Relaxed structures from a DFT study of an O vacancy near the interface of amorphous Al2O3 on ZnO(11-20)

They can include metastable forms and reference structures, such as a clean host or a free molecule. Learned potentials proposed many of the starting structures, and made any amorphous part.

A reaction's end (Al50H2O138Zn64, charge +2), relaxed in r2SCAN:
254
Lattice="11.2082 0 0 0 10.4233 0 0 0 24.4161" pbc="T T T"
Zn 7.516 2.716 0.265
O 3.916 7.179 0.528
O 9.675 1.757 0.584
Zn 3.808 5.18 0.631
O 7.556 10.077 0.597
Zn 9.55 10.222 0.595
O 7.541 4.637 0.682
Zn 1.858 2.637 0.811
O 1.85 4.629 0.767
Zn 1.962 7.925 0.785
O 1.977 9.831 0.786
O 3.773 2.097 0.862
O 9.455 7.299 0.853
Zn 7.622 7.968 0.853
Zn 3.721 0.089 0.955
Zn 9.294 5.272 0.965
O 6.721 2.111 2.186
Zn 6.633 5.226 2.249
Zn 6.722 0.155 2.306
Zn 10.336 2.539 2.258
O 4.724 4.67 2.291
Zn 4.813 7.822 2.266
O 4.872 9.814 2.338
O 10.375 9.787 2.342
Zn 1.024 10.413 2.348
O 1.027 1.978 2.398
Zn 4.878 2.706 2.406
O 10.396 4.538 2.386
O 1.107 7.197 2.446
O 6.67 7.221 2.377
Zn 1.025 5.246 2.481
Zn 10.461 7.832 2.454
Zn 7.613 2.651 3.849
O 9.469 1.982 3.936
O 7.577 4.622 3.926
O 3.898 7.223 3.918
O 7.612 9.807 3.889
Zn 3.898 0 3.954
Zn 9.476 0.003 3.957
O 3.902 1.985 3.955
Zn 2.022 2.587 3.985
O 2.018 4.567 4.017
Zn 3.867 5.247 3.958
Zn 9.453 5.19 4.011
O 9.478 7.17 4.032
Zn 7.611 7.823 3.988
Zn 2.032 7.852 4.037
O 2.026 9.822 3.978
Zn 6.707 0.007 5.513
O 6.712 1.988 5.511
Zn 10.433 2.587 5.536
Zn 4.832 7.814 5.548
O 1.094 1.968 5.615
Zn 4.843 2.611 5.561
O 4.817 4.59 5.565
O 10.425 4.566 5.613
Zn 1.084 5.194 5.629
Zn 6.688 5.214 5.557
O 1.09 7.173 5.642
O 6.697 7.191 5.63
Zn 10.425 7.797 5.634
O 4.845 9.789 5.555
O 10.433 9.775 5.566
Zn 1.087 10.413 5.589
Zn 7.667 2.591 7.11
O 7.662 9.773 7.113
Zn 3.901 10.407 7.147
O 3.919 1.962 7.185
O 9.531 1.951 7.19
Zn 2.049 2.581 7.213
O 2.035 4.559 7.245
O 7.638 4.569 7.178
Zn 3.898 5.196 7.185
Zn 9.509 5.183 7.232
O 3.904 7.174 7.187
Zn 2.028 7.792 7.247
Zn 7.643 7.803 7.234
O 2.042 9.769 7.2
Zn 9.526 10.392 7.191
O 9.505 7.16 7.283
Zn 6.735 10.405 8.702
O 6.766 1.96 8.774
Zn 4.898 2.585 8.758
Zn 10.491 2.575 8.77
O 4.859 4.56 8.807
Zn 6.719 5.21 8.776
Zn 4.878 7.8 8.759
O 10.473 9.733 8.806
O 4.874 9.772 8.753
Zn 1.116 10.391 8.807
O 1.149 1.951 8.878
O 10.447 4.553 8.87
Zn 1.115 5.157 8.862
O 1.093 7.137 8.891
O 6.746 7.181 8.927
Zn 10.433 7.759 8.892
O 7.743 9.707 10.246
Zn 7.737 2.643 10.313
Zn 3.909 10.412 10.318
O 9.584 1.943 10.425
O 4.001 1.964 10.406
O 7.646 4.617 10.41
Zn 3.926 5.128 10.412
O 3.927 7.111 10.366
Zn 2.074 7.763 10.44
O 2.075 9.727 10.396
Zn 9.585 10.379 10.422
Zn 2.127 2.557 10.469
O 2.05 4.545 10.501
Zn 9.554 5.095 10.521
Zn 7.704 7.766 10.538
O 9.563 7.099 10.631
Zn 6.839 10.391 11.796
O 4.97 9.762 11.885
O 6.797 1.931 11.97
Zn 10.688 2.327 11.988
Zn 4.783 7.733 11.951
Zn 4.873 2.523 12.067
O 10.523 4.363 12.124
O 4.91 4.545 12.11
Zn 6.813 5.171 12.112
Zn 10.575 7.831 12.102
O 10.547 9.815 12.056
Zn 1.27 10.281 12.121
O 1.384 1.819 12.182
Zn 1.171 5.102 12.188
O 1.254 7.157 12.247
O 6.64 7.188 12.425
O 7.961 9.488 13.123
O 8.065 4.125 13.182
O 2.72 9.402 13.227
O 9.33 1.544 13.407
Al 7.768 2.417 13.384
O 2.442 4.188 13.45
O 3.762 6.794 13.429
O 3.827 1.572 13.463
Al 4.236 10.269 13.473
Al 3.999 5.038 13.596
Al 2.293 7.762 13.605
Al 9.608 9.89 13.746
Al 2.214 2.371 13.825
Al 9.791 4.529 13.775
H 9.07 6.414 13.859
Al 6.925 8.271 13.856
H 8.523 5.914 14.037
O 10.009 8.072 14.023
O 0.529 2.851 14.369
O 0.083 5.512 14.366
O 5.712 9.637 14.383
O 11.089 0.147 14.589
O 6.721 1.917 14.734
Al 10.401 1.825 14.876
O 4.912 4.254 14.885
Al 11.03 7.113 15.069
O 1.321 8.083 15.105
O 9.476 3.542 15.205
Al 1.274 4.353 15.28
Al 6.869 0.229 15.359
O 7.343 7.394 15.358
O 8.612 10.285 15.487
O 2.426 0.376 15.696
Al 1.01 9.823 15.725
O 2.498 2.974 15.756
O 2.701 5.539 15.752
Al 6.104 3.165 15.889
Al 3.746 4.149 16.29
O 6.875 4.8 16.337
O 4.846 7.709 16.301
Al 6.102 6.419 16.52
O 10.174 6.728 16.555
O 10.232 1.69 16.652
Al 8.575 7.45 16.679
Al 3.139 1.493 16.875
O 4.63 2.677 16.916
Al 10.078 3.437 16.866
O 0.356 4.408 16.857
Al 3.364 6.763 16.991
O 6.287 10.413 16.99
Al 9.469 0.072 17.101
O 11.127 9.648 17.194
O 7.227 2.546 17.259
O 4.605 5.427 17.446
Al 4.978 9.11 17.631
O 8.75 8.838 17.742
O 1.693 6.869 17.756
O 3.895 0.055 17.863
Al 7.464 4.195 17.875
O 7.269 6.846 17.86
Al 0.168 5.929 17.989
O 9.192 4.344 18.13
Al 6.968 1.119 18.249
O 2.135 1.621 18.435
O 3.897 7.859 18.461
O 8.651 0.715 18.617
O 2.808 4.183 18.81
Al 11.099 8.997 18.867
Al 4.53 4.513 19.034
Al 7.575 8.261 18.957
Al 1.333 3.08 19.118
O 10.624 7.275 19.113
Al 2.8 0.164 19.228
O 6.286 4.132 19.193
Al 2.37 7.672 19.198
O 6.115 9.226 19.155
O 1.623 9.249 19.331
O 10.864 2.396 19.356
O 0.377 4.751 19.381
Al 9.966 3.951 19.773
O 6.255 1.487 19.926
Al 9.675 1.257 20.08
O 10.376 9.941 20.183
O 8.624 2.776 20.277
O 2.165 6.639 20.512
O 8.118 7.754 20.523
Al 5.673 10.306 20.519
Al 6.959 3.125 20.559
Al 2.356 4.827 20.714
Al 9.762 6.961 20.679
O 3.879 10.334 20.683
O 4.213 4.751 20.768
O 1.799 3.07 20.866
O 9.457 5.228 20.916
O 6.858 4.403 21.797
O 11.023 7.638 21.764
O 6.625 9.667 21.857
O 1.36 0.197 22.027
O 10.122 1.188 21.953
Al 10.865 9.94 21.96
Al 5.275 5.1 22.13
Al 1.64 2.001 22.215
O 5.436 6.861 22.157
Al 1.583 7.099 22.178
Al 7.08 7.797 22.159
O 1.837 5.275 22.393
Al 3.102 10.13 22.38
Al 8.64 4.948 22.539
O 2.906 8.288 22.545
O 3.281 1.597 22.743
O 8.478 6.804 22.777
O 8.745 3.284 23.082
Al 10.097 2.278 23.364
Al 4.554 7.939 23.429
O 10.154 9.233 23.441
O 0.65 2.817 23.483
O 4.603 4.186 23.507
O 6.11 1.589 23.624
O 10.274 5.312 23.603
Al 10.212 7.374 23.573
O 4.499 9.823 23.585
Al 6.345 10.18 23.63
Al 4.542 2.41 23.69
Al 0.819 5.053 23.782
O 6.374 8.258 23.833
O 0.848 6.983 23.927

A reaction's end (Al50H2O138Zn64, charge +2), relaxed in r2SCAN:
254
Lattice="11.2082 0 0 0 10.4233 0 0 0 24.4161" pbc="T T T"
Zn 7.517 2.704 0.253
O 3.92 7.166 0.528
O 9.69 1.743 0.587
Zn 3.813 5.168 0.626
O 7.567 10.063 0.593
Zn 9.56 10.21 0.591
O 7.551 4.619 0.681
Zn 1.866 2.622 0.805
O 1.86 4.614 0.762
Zn 1.97 7.914 0.772
Zn 7.644 7.945 0.827
O 1.985 9.818 0.794
Zn 3.729 0.076 0.949
O 3.78 2.083 0.863
O 9.473 7.279 0.858
Zn 9.306 5.252 0.958
O 6.727 2.1 2.182
Zn 6.637 5.217 2.234
Zn 6.73 0.146 2.295
Zn 10.348 2.534 2.254
O 4.73 4.663 2.29
O 6.676 7.211 2.348
Zn 4.821 7.816 2.252
O 4.881 9.807 2.339
O 10.383 9.78 2.345
Zn 1.032 10.409 2.347
O 1.037 1.972 2.398
Zn 4.885 2.698 2.399
O 10.41 4.53 2.385
O 1.123 7.19 2.445
Zn 10.482 7.827 2.442
Zn 1.038 5.239 2.47
Zn 7.624 2.647 3.833
Zn 3.908 0.001 3.95
O 9.48 1.985 3.937
O 7.593 4.616 3.906
O 3.909 7.224 3.913
Zn 7.633 7.83 3.925
O 7.622 9.813 3.889
Zn 9.488 0.009 3.953
O 3.91 1.985 3.953
Zn 2.032 2.589 3.977
O 2.028 4.569 4.013
Zn 3.875 5.248 3.952
Zn 9.465 5.19 3.999
O 9.494 7.172 4.026
Zn 2.047 7.855 4.024
O 2.035 9.823 3.982
Zn 6.713 0.023 5.503
O 6.721 1.999 5.503
Zn 10.441 2.6 5.531
Zn 6.692 5.207 5.524
O 6.697 7.184 5.542
Zn 4.839 7.825 5.536
Zn 1.096 0.003 5.585
O 1.099 1.978 5.609
Zn 4.849 2.617 5.554
O 4.822 4.595 5.565
O 10.439 4.58 5.607
Zn 1.1 5.201 5.622
O 1.115 7.182 5.645
Zn 10.458 7.812 5.604
O 4.855 9.798 5.559
O 10.44 9.787 5.573
Zn 7.678 2.615 7.096
O 7.654 4.591 7.148
Zn 7.665 7.822 7.069
O 7.665 9.791 7.123
O 3.925 1.974 7.178
O 9.538 1.969 7.191
Zn 2.055 2.593 7.204
O 2.05 4.57 7.238
Zn 3.91 5.211 7.185
Zn 9.523 5.201 7.221
O 3.952 7.188 7.198
Zn 2.089 7.811 7.223
O 2.047 9.785 7.2
Zn 3.91 10.421 7.151
Zn 9.534 10.415 7.193
O 9.531 7.191 7.275
Zn 6.705 0.05 8.689
O 6.754 2.009 8.751
Zn 4.878 2.619 8.757
Zn 10.494 2.605 8.771
O 4.85 4.596 8.826
Zn 6.721 5.188 8.751
O 6.768 7.178 8.774
Zn 4.888 7.815 8.802
Zn 10.605 7.779 8.798
O 10.472 9.747 8.822
O 4.876 9.783 8.758
Zn 1.13 10.421 8.808
O 1.149 1.975 8.867
O 10.461 4.585 8.857
Zn 1.142 5.153 8.866
O 1.211 7.139 8.891
Zn 8.066 7.982 9.87
Zn 7.715 2.58 10.342
O 7.735 9.807 10.254
Zn 3.915 10.412 10.34
O 3.99 1.967 10.383
O 9.591 1.974 10.426
O 7.644 4.581 10.373
Zn 3.924 5.17 10.447
O 2.069 9.735 10.388
Zn 9.612 0.012 10.454
Zn 2.125 2.581 10.47
O 2.049 4.572 10.518
Zn 9.539 5.093 10.509
O 9.632 7.121 10.539
O 4.036 7.151 10.469
Zn 2.161 7.776 10.47
H 7.136 7.339 11.77
O 4.915 9.753 11.919
O 6.776 1.823 11.982
Zn 10.662 2.394 12.012
Zn 6.799 10.219 11.961
O 1.336 1.846 12.147
Zn 4.867 2.489 12.057
O 10.48 4.385 12.115
O 4.857 4.521 12.13
Zn 6.761 4.96 12.077
Zn 10.599 7.845 12.062
O 10.539 9.796 12.079
Zn 1.257 10.311 12.113
Zn 1.127 5.109 12.208
O 1.233 7.169 12.237
Zn 4.793 7.804 12.162
O 6.711 6.987 12.566
O 8.019 9.251 13.092
O 8.002 4.033 13.168
O 2.659 9.416 13.213
H 8.916 6.179 13.344
O 9.296 1.486 13.405
O 3.74 1.625 13.396
Al 7.727 2.347 13.404
O 2.402 4.215 13.459
O 3.722 6.794 13.454
Al 4.146 10.335 13.531
Al 3.97 5.038 13.644
Al 2.257 7.776 13.611
Al 9.64 4.675 13.732
Al 2.178 2.401 13.799
Al 8.081 7.624 13.823
Al 9.575 9.97 13.762
O 9.9 8.078 14.116
O 0.526 2.841 14.362
O 0.076 5.529 14.352
O 5.502 9.904 14.478
O 11.068 0.17 14.593
O 6.755 1.908 14.792
Al 10.378 1.865 14.861
O 4.923 4.24 14.892
Al 11.015 7.091 15.092
O 1.261 8.105 15.081
O 9.485 3.601 15.156
Al 1.266 4.356 15.263
Al 6.8 0.162 15.366
O 7.558 7.214 15.449
O 8.577 10.257 15.462
O 2.42 0.367 15.681
O 2.499 2.976 15.747
O 2.731 5.541 15.734
Al 0.989 9.843 15.72
Al 6.115 3.138 15.916
Al 3.753 4.135 16.294
O 4.942 7.673 16.325
O 6.878 4.755 16.38
Al 6.185 6.397 16.527
O 10.168 1.716 16.627
O 10.26 6.689 16.617
Al 10.057 3.472 16.826
Al 8.661 7.344 16.844
Al 3.149 1.478 16.855
O 4.627 2.659 16.921
O 0.37 4.388 16.856
Al 3.425 6.746 16.996
Al 9.441 0.07 17.077
O 6.351 10.357 17.053
O 11.109 9.665 17.185
O 7.224 2.521 17.305
O 4.61 5.395 17.468
Al 5.014 9.102 17.619
O 1.737 6.838 17.747
O 3.917 0.044 17.843
O 8.784 8.805 17.799
Al 7.461 4.159 17.919
O 7.298 6.795 17.947
Al 0.224 5.902 17.997
O 9.195 4.339 18.133
Al 6.987 1.093 18.279
O 2.14 1.597 18.418
O 3.905 7.87 18.445
O 8.67 0.691 18.628
O 2.807 4.156 18.821
Al 11.085 8.996 18.856
Al 4.529 4.483 19.043
Al 7.575 8.252 19.003
Al 1.341 3.046 19.116
O 10.657 7.259 19.121
Al 2.814 0.141 19.202
O 6.28 4.101 19.229
Al 2.379 7.665 19.184
O 6.106 9.185 19.197
O 1.621 9.239 19.306
O 10.873 2.376 19.369
O 0.394 4.731 19.393
Al 9.976 3.933 19.771
O 6.269 1.457 19.957
Al 9.685 1.238 20.083
O 10.386 9.923 20.197
O 8.63 2.762 20.28
O 2.173 6.633 20.503
Al 5.669 10.281 20.535
Al 6.965 3.096 20.583
O 8.146 7.746 20.558
Al 2.346 4.811 20.694
Al 9.787 6.942 20.672
O 3.873 10.316 20.679
O 4.206 4.738 20.774
O 1.805 3.043 20.866
O 9.463 5.213 20.918
O 6.861 4.383 21.814
O 11.028 7.611 21.776
O 6.63 9.649 21.871
O 1.362 0.178 22.043
O 10.127 1.171 21.963
Al 10.869 9.925 21.968
Al 5.275 5.085 22.127
Al 1.644 1.983 22.214
O 5.443 6.846 22.162
Al 1.591 7.08 22.171
Al 7.089 7.778 22.172
O 1.834 5.258 22.379
Al 3.103 10.113 22.375
Al 8.639 4.932 22.54
O 2.911 8.271 22.548
O 3.285 1.581 22.746
O 8.469 6.777 22.812
O 8.751 3.267 23.085
Al 10.106 2.265 23.366
Al 4.558 7.924 23.427
O 10.162 9.211 23.447
O 0.659 2.808 23.484
O 4.607 4.172 23.51
O 6.113 1.575 23.626
O 10.284 5.291 23.603
Al 10.224 7.35 23.572
O 4.501 9.809 23.584
Al 6.349 10.165 23.632
Al 4.545 2.397 23.688
Al 0.828 5.029 23.773
O 6.37 8.245 23.842
O 0.86 6.96 23.928

A reaction's end (Al50H2O138Zn64, charge +2), relaxed in r2SCAN:
254
Lattice="11.2082 0 0 0 10.4233 0 0 0 24.4161" pbc="T T T"
Zn 7.528 2.704 0.264
O 3.928 7.17 0.533
O 9.686 1.744 0.584
Zn 3.824 5.17 0.631
O 7.568 10.064 0.604
Zn 9.561 10.21 0.594
O 7.554 4.623 0.685
Zn 1.872 2.629 0.807
O 1.867 4.621 0.759
Zn 1.976 7.916 0.78
O 1.992 9.822 0.788
O 3.786 2.087 0.863
O 9.471 7.285 0.855
Zn 7.639 7.953 0.852
Zn 3.735 0.079 0.958
Zn 9.308 5.259 0.959
O 6.732 2.098 2.186
Zn 6.646 5.216 2.248
Zn 6.734 0.143 2.312
Zn 10.351 2.53 2.252
O 4.738 4.661 2.292
Zn 4.827 7.813 2.269
O 4.885 9.804 2.344
O 10.389 9.777 2.341
Zn 1.038 10.405 2.346
O 1.041 1.97 2.395
Zn 4.891 2.696 2.405
O 10.415 4.527 2.379
O 1.127 7.189 2.445
O 6.684 7.211 2.377
Zn 10.482 7.823 2.447
Zn 1.043 5.237 2.473
Zn 7.624 2.64 3.845
O 9.48 1.973 3.926
O 7.594 4.611 3.922
O 3.92 7.217 3.93
O 7.622 9.799 3.901
O 3.916 1.976 3.955
Zn 2.039 2.58 3.977
O 2.038 4.559 4.007
Zn 3.886 5.241 3.959
Zn 9.469 5.182 3.997
O 9.495 7.161 4.023
Zn 2.056 7.847 4.031
Zn 7.628 7.815 3.981
O 2.041 9.815 3.978
Zn 3.915 10.415 3.962
Zn 9.487 10.419 3.951
O 6.721 1.976 5.505
Zn 10.446 2.582 5.518
Zn 6.706 5.207 5.55
Zn 6.717 10.42 5.526
O 1.105 1.963 5.606
Zn 4.855 2.605 5.56
O 4.836 4.585 5.568
O 10.449 4.559 5.595
Zn 1.106 5.191 5.614
O 1.118 7.169 5.643
O 6.716 7.183 5.622
Zn 4.852 7.807 5.564
Zn 10.453 7.792 5.611
O 4.855 9.781 5.57
O 10.446 9.77 5.562
Zn 1.1 10.409 5.583
Zn 7.672 2.577 7.105
O 7.664 9.77 7.141
O 9.537 1.943 7.166
O 3.927 1.96 7.182
Zn 2.06 2.578 7.2
O 2.062 4.556 7.225
O 7.661 4.556 7.167
Zn 3.924 5.195 7.19
Zn 9.527 5.176 7.207
O 3.938 7.173 7.218
Zn 2.065 7.796 7.237
Zn 7.67 7.798 7.214
O 2.049 9.77 7.201
Zn 3.913 10.404 7.163
Zn 9.53 10.387 7.178
O 9.534 7.153 7.257
Zn 10.496 2.575 8.737
Zn 6.727 10.389 8.735
O 6.759 1.945 8.758
Zn 4.896 2.586 8.759
O 4.878 4.566 8.819
O 10.482 4.552 8.839
Zn 1.149 5.164 8.836
Zn 6.741 5.194 8.76
Zn 4.904 7.798 8.805
Zn 10.493 7.75 8.839
O 10.468 9.726 8.806
O 4.864 9.769 8.779
Zn 1.113 10.394 8.799
O 1.151 1.953 8.864
O 1.159 7.145 8.903
O 6.773 7.165 8.893
Zn 7.707 2.613 10.31
O 7.681 9.697 10.331
O 9.551 1.914 10.364
O 4.003 1.962 10.399
Zn 2.143 2.573 10.44
O 7.676 4.591 10.391
Zn 3.976 5.182 10.428
Zn 2.186 7.776 10.434
O 2.049 9.733 10.398
Zn 3.902 10.402 10.356
Zn 9.519 10.365 10.384
O 2.105 4.564 10.463
Zn 9.581 5.081 10.483
O 4.05 7.159 10.487
Zn 7.728 7.737 10.486
O 9.607 7.098 10.559
Zn 10.657 2.294 11.896
Zn 6.728 10.359 11.897
O 6.781 1.94 11.981
Zn 10.648 7.911 11.95
O 4.886 9.773 11.956
O 1.333 1.855 12.141
Zn 4.856 2.535 12.072
O 10.572 4.298 12.052
O 4.915 4.569 12.134
Zn 1.176 5.115 12.105
Zn 6.823 5.094 12.09
Zn 4.949 7.782 12.139
O 10.478 9.836 12.071
Zn 1.24 10.319 12.11
O 1.232 7.163 12.215
O 6.901 7.121 12.389
H 8.802 5.864 12.918
H 9.387 6.317 13.023
O 8.131 4.115 13.192
O 2.61 9.445 13.232
O 7.844 9.575 13.272
O 9.324 1.553 13.4
O 3.709 1.657 13.398
Al 7.75 2.424 13.401
O 2.399 4.263 13.433
O 3.745 6.832 13.434
Al 3.985 5.076 13.616
Al 2.256 7.786 13.579
Al 4.104 10.355 13.551
Al 9.544 10.044 13.742
Al 2.145 2.458 13.765
Al 9.913 4.362 13.754
Al 7.811 7.884 13.76
O 9.713 8.033 13.979
O 0.438 2.938 14.308
O 0.012 5.53 14.335
O 11.069 0.166 14.572
O 5.412 9.929 14.561
O 6.756 1.933 14.756
Al 10.38 1.836 14.913
O 4.908 4.264 14.88
Al 10.895 7.117 15.009
O 1.161 8.095 15.004
O 9.45 3.509 15.242
Al 6.819 0.172 15.307
Al 1.268 4.41 15.269
O 7.498 7.238 15.371
O 8.629 10.34 15.501
O 2.394 0.347 15.703
O 2.45 2.986 15.699
O 2.709 5.555 15.732
Al 0.973 9.817 15.712
Al 6.1 3.132 15.903
Al 3.732 4.133 16.267
O 4.911 7.665 16.297
O 6.87 4.751 16.363
Al 6.147 6.381 16.497
O 10.207 6.73 16.566
O 10.288 1.689 16.687
O 0.354 4.433 16.838
Al 8.606 7.38 16.782
Al 3.14 1.461 16.85
O 4.594 2.652 16.876
Al 10.091 3.437 16.89
Al 3.418 6.752 16.994
O 6.372 10.347 17.014
Al 9.465 0.07 17.113
O 11.117 9.633 17.187
O 7.2 2.508 17.293
O 4.598 5.389 17.447
Al 5.023 9.113 17.582
O 1.733 6.867 17.743
O 3.928 0.052 17.841
O 8.758 8.816 17.772
Al 7.459 4.145 17.896
O 7.264 6.821 17.893
Al 0.212 5.933 17.985
O 9.187 4.329 18.142
Al 6.984 1.069 18.264
O 2.15 1.606 18.423
O 3.925 7.87 18.437
O 8.675 0.705 18.635
O 2.81 4.165 18.824
Al 11.115 8.994 18.865
Al 4.532 4.498 19.039
Al 7.565 8.253 18.981
Al 1.349 3.055 19.129
O 10.648 7.267 19.109
Al 2.832 0.15 19.207
O 6.282 4.107 19.212
Al 2.403 7.673 19.186
O 6.114 9.214 19.178
O 1.643 9.245 19.314
O 10.877 2.389 19.371
O 0.389 4.74 19.37
Al 9.977 3.945 19.779
O 6.274 1.464 19.946
Al 9.69 1.247 20.092
O 10.399 9.931 20.189
O 8.637 2.769 20.289
O 2.179 6.638 20.499
O 8.136 7.743 20.536
Al 5.68 10.29 20.534
Al 6.968 3.102 20.571
Al 2.362 4.821 20.705
Al 9.782 6.955 20.672
O 3.886 10.324 20.681
O 4.217 4.749 20.771
O 1.809 3.057 20.875
O 9.474 5.224 20.919
O 6.869 4.389 21.804
O 11.035 7.631 21.764
O 6.637 9.652 21.87
O 1.371 0.183 22.04
O 10.133 1.173 21.96
Al 10.878 9.925 21.965
Al 5.286 5.09 22.129
Al 1.652 1.987 22.22
O 5.449 6.85 22.163
Al 1.596 7.092 22.17
Al 7.093 7.785 22.169
O 1.841 5.271 22.381
Al 3.113 10.118 22.379
Al 8.649 4.938 22.539
O 2.921 8.276 22.545
O 3.294 1.585 22.745
O 8.484 6.789 22.793
O 8.76 3.276 23.087
Al 10.11 2.268 23.366
Al 4.566 7.928 23.433
O 10.164 9.218 23.444
O 0.663 2.806 23.486
O 4.614 4.175 23.508
O 6.123 1.577 23.628
O 10.289 5.303 23.602
Al 10.224 7.36 23.573
O 4.51 9.812 23.587
Al 6.356 10.167 23.638
Al 4.554 2.4 23.691
Al 0.833 5.047 23.777
O 6.382 8.245 23.844
O 0.862 6.975 23.924
